Relaxed structures: Pm-3m CsAu(110) on Fd-3m Ge(100)

4 cells of CsAu(110) on 6 of Ge(100), with [1-10] along [001]; the film is strained by +0.8% and −5.0% in the plane and +1.0% along its normal. The learned potential PET-MAD placed the film on the substrate, for up to three pairs of terminations. DFT then relaxed up to 6 Å on each side of the interface, with the rest of the substrate held and the rest of the film rigid, and the same atoms of each slab alone.

The interface (32 Au, 32 Cs, 96 Ge and 12 H atoms), relaxed in r2SCAN+rVV10:
172
Lattice="4.0008 4.0008 0 -12.0024 12.0024 0 0 0 60.48" pbc="T T F"
H -1.188 2.007 7.433
H 1.194 2.016 7.428
H -5.189 6.008 7.433
H -2.807 6.017 7.428
H -1.188 6.008 7.433
H 1.194 6.017 7.428
H -9.19 10.009 7.433
H -6.807 10.017 7.428
H -5.189 10.009 7.433
H -2.807 10.017 7.428
H -9.19 14.01 7.433
H -6.807 14.018 7.428
Ge 0.005 2.009 8.373
Ge -3.996 6.01 8.373
Ge 0.005 6.01 8.373
Ge -7.996 10.011 8.373
Ge -3.996 10.011 8.373
Ge -7.996 14.011 8.373
Ge 0.003 0.008 9.75
Ge -3.997 4.009 9.75
Ge 0.003 4.009 9.75
Ge -7.998 8.01 9.75
Ge -3.997 8.01 9.75
Ge -7.998 12.011 9.75
Ge -1.997 4.005 11.159
Ge 2.004 4.006 11.159
Ge -5.998 8.006 11.159
Ge -1.997 8.006 11.159
Ge -9.999 12.007 11.159
Ge -5.998 12.007 11.159
Ge -1.999 2.005 12.58
Ge 2.001 2.005 12.58
Ge -6 6.005 12.58
Ge -1.999 6.005 12.58
Ge -10.001 10.006 12.58
Ge -6 10.006 12.58
Ge 0 2 13.997
Ge -4.001 6.001 13.997
Ge 0 6.001 13.997
Ge -8.002 10.002 13.997
Ge -4.001 10.002 13.997
Ge -8.002 14.003 13.997
Ge 0 0 15.411
Ge -4.001 4.001 15.411
Ge 0 4.001 15.411
Ge -8.002 8.002 15.411
Ge -4.001 8.002 15.411
Ge -8.002 12.002 15.411
Ge -2 4.001 16.826
Ge 2 4.001 16.826
Ge -6.001 8.002 16.826
Ge -2 8.002 16.826
Ge -10.002 12.002 16.826
Ge -6.001 12.002 16.826
Ge -2 2 18.24
Ge 2 2 18.24
Ge -6.001 6.001 18.24
Ge -2 6.001 18.24
Ge -10.002 10.002 18.24
Ge -6.001 10.002 18.24
Ge 0 2 19.655
Ge -4.001 6.001 19.655
Ge 0 6.001 19.655
Ge -8.002 10.002 19.655
Ge -4.001 10.002 19.655
Ge -8.002 14.003 19.655
Ge 0 0 21.069
Ge -4.001 4.001 21.069
Ge 0 4.001 21.069
Ge -8.002 8.002 21.069
Ge -4.001 8.002 21.069
Ge -8.002 12.002 21.069
Ge -2 4.001 22.484
Ge 2 4.001 22.484
Ge -6.001 8.002 22.484
Ge -2 8.002 22.484
Ge -10.002 12.002 22.484
Ge -6.001 12.002 22.484
Ge -2 2 23.898
Ge 2 2 23.898
Ge -6.001 6.001 23.898
Ge -2 6.001 23.898
Ge -10.002 10.002 23.898
Ge -6.001 10.002 23.898
Ge -7.999 14.003 25.24
Ge 0.007 5.986 25.284
Ge -4.005 10.014 25.271
Ge -0.008 2.014 25.366
Ge -4.002 5.991 25.374
Ge -7.997 9.994 25.355
Ge 3.925 3.928 26.692
Ge -4.006 8.073 26.731
Ge -7.936 12.071 26.694
Ge 0.038 4.071 26.787
Ge -0.003 7.919 26.764
Ge -4.05 11.94 26.757
Ge -10.006 12.006 27.942
Ge -6.025 7.964 28.128
Ge -1.972 3.952 28.203
Ge -2.009 8.086 28.205
Ge 2.032 4.039 28.286
Ge -6.018 12.012 28.28
Ge -2.869 6.006 29.29
Ge 1.33 1.906 29.394
Ge -9.325 10.133 29.425
Ge -6.796 9.901 29.457
Ge -5.397 6.075 29.617
Ge -1.191 2.076 29.651
Au -9.947 12.055 30.941
Au -3.477 5.965 31.749
Cs -0.09 6.591 31.695
Au -7.111 8.935 31.807
Cs -3.753 9.359 31.933
Au -0.682 3.092 32.013
Cs 2.848 3.57 32.176
Cs -6.68 12.391 32.165
Au -1.911 7.916 34.732
Cs -2.392 4.455 34.935
Au 1.069 4.959 34.903
Cs -5.41 7.388 34.912
Cs 0.606 1.495 34.988
Cs -8.435 10.422 34.973
Au -4.923 10.945 34.969
Au -7.905 13.951 35.118
Au -0.905 2.949 37.927
Cs 2.596 3.449 37.927
Au -3.905 5.95 37.927
Cs -0.405 6.45 37.927
Au -6.906 8.95 37.927
Cs -3.405 9.451 37.927
Au -9.907 11.951 37.927
Cs -6.406 12.451 37.927
Cs 0.595 1.449 40.932
Cs -2.405 4.45 40.932
Au 1.096 4.95 40.932
Cs -5.406 7.45 40.932
Au -1.905 7.95 40.932
Cs -8.406 10.451 40.932
Au -4.906 10.951 40.932
Au -7.906 13.952 40.932
Au -0.905 2.949 43.938
Cs 2.596 3.449 43.938
Au -3.905 5.95 43.938
Cs -0.405 6.45 43.938
Au -6.906 8.95 43.938
Cs -3.405 9.451 43.938
Au -9.907 11.951 43.938
Cs -6.406 12.451 43.938
Cs 0.595 1.449 46.944
Cs -2.405 4.45 46.944
Au 1.096 4.95 46.944
Cs -5.406 7.45 46.944
Au -1.905 7.95 46.944
Cs -8.406 10.451 46.944
Au -4.906 10.951 46.944
Au -7.906 13.952 46.944
Cs 2.599 3.451 49.865
Cs -0.402 6.452 49.865
Cs -3.402 9.452 49.865
Cs -6.403 12.453 49.865
Au -0.896 2.956 50.003
Au -3.897 5.957 50.003
Au -6.898 8.957 50.003
Au -9.898 11.958 50.003
Au 1.103 4.956 52.72
Au -1.898 7.956 52.72
Au -4.898 10.957 52.72
Au -7.899 13.958 52.72
Cs 0.606 1.449 53
Cs -2.395 4.45 53
Cs -5.396 7.451 53
Cs -8.396 10.451 53

The strained slab of Pm-3m CsAu(110) alone (32 Au and 32 Cs atoms), relaxed in r2SCAN+rVV10:
64
Lattice="4.0008 4.0008 0 -12.0024 12.0024 0 0 0 34.56" pbc="T T F"
Cs 2.6 3.441 6.716
Cs -0.401 6.441 6.716
Cs -3.401 9.442 6.716
Cs -6.402 12.443 6.716
Au -0.904 2.945 6.987
Au -3.904 5.946 6.987
Au -6.905 8.946 6.987
Au -9.905 11.947 6.987
Au 1.092 4.943 9.716
Au -1.909 7.944 9.716
Au -4.909 10.944 9.716
Au -7.91 13.945 9.716
Cs 0.591 1.44 9.841
Cs -2.409 4.44 9.841
Cs -5.41 7.441 9.841
Cs -8.41 10.442 9.841
Au -0.911 2.94 12.771
Cs 2.59 3.44 12.771
Au -3.911 5.941 12.771
Cs -0.411 6.441 12.771
Au -6.912 8.941 12.771
Cs -3.411 9.441 12.771
Au -9.913 11.942 12.771
Cs -6.412 12.442 12.771
Cs 0.589 1.44 15.776
Cs -2.411 4.441 15.776
Au 1.09 4.941 15.776
Cs -5.412 7.441 15.776
Au -1.911 7.941 15.776
Cs -8.412 10.442 15.776
Au -4.912 10.942 15.776
Au -7.912 13.942 15.776
Au -0.911 2.94 18.781
Cs 2.59 3.44 18.781
Au -3.911 5.941 18.781
Cs -0.411 6.441 18.781
Au -6.912 8.941 18.781
Cs -3.411 9.441 18.781
Au -9.913 11.942 18.781
Cs -6.412 12.442 18.781
Cs 0.589 1.44 21.787
Cs -2.411 4.441 21.787
Au 1.09 4.941 21.787
Cs -5.412 7.441 21.787
Au -1.911 7.941 21.787
Cs -8.412 10.442 21.787
Au -4.912 10.942 21.787
Au -7.912 13.942 21.787
Cs 2.593 3.442 24.708
Cs -0.408 6.443 24.708
Cs -3.408 9.443 24.708
Cs -6.409 12.444 24.708
Au -0.902 2.947 24.847
Au -3.903 5.948 24.847
Au -6.904 8.948 24.847
Au -9.904 11.949 24.847
Au 1.097 4.947 27.564
Au -1.904 7.947 27.564
Au -4.904 10.948 27.564
Au -7.905 13.948 27.564
Cs 0.6 1.44 27.844
Cs -2.401 4.441 27.844
Cs -5.402 7.442 27.844
Cs -8.402 10.442 27.844
